Relaxed crystal structures

IO3 (R-3), relaxed in r2SCAN+rVV10:
{"group": "R-3", "cell": {"a": 5.042, "c": 13.538}, "sites": [["I", "3a", 0, 0, 0], ["I", "3b", 0, 0, 0.5], ["O", "18f", 0.0108, 0.3117, 0.08]]}
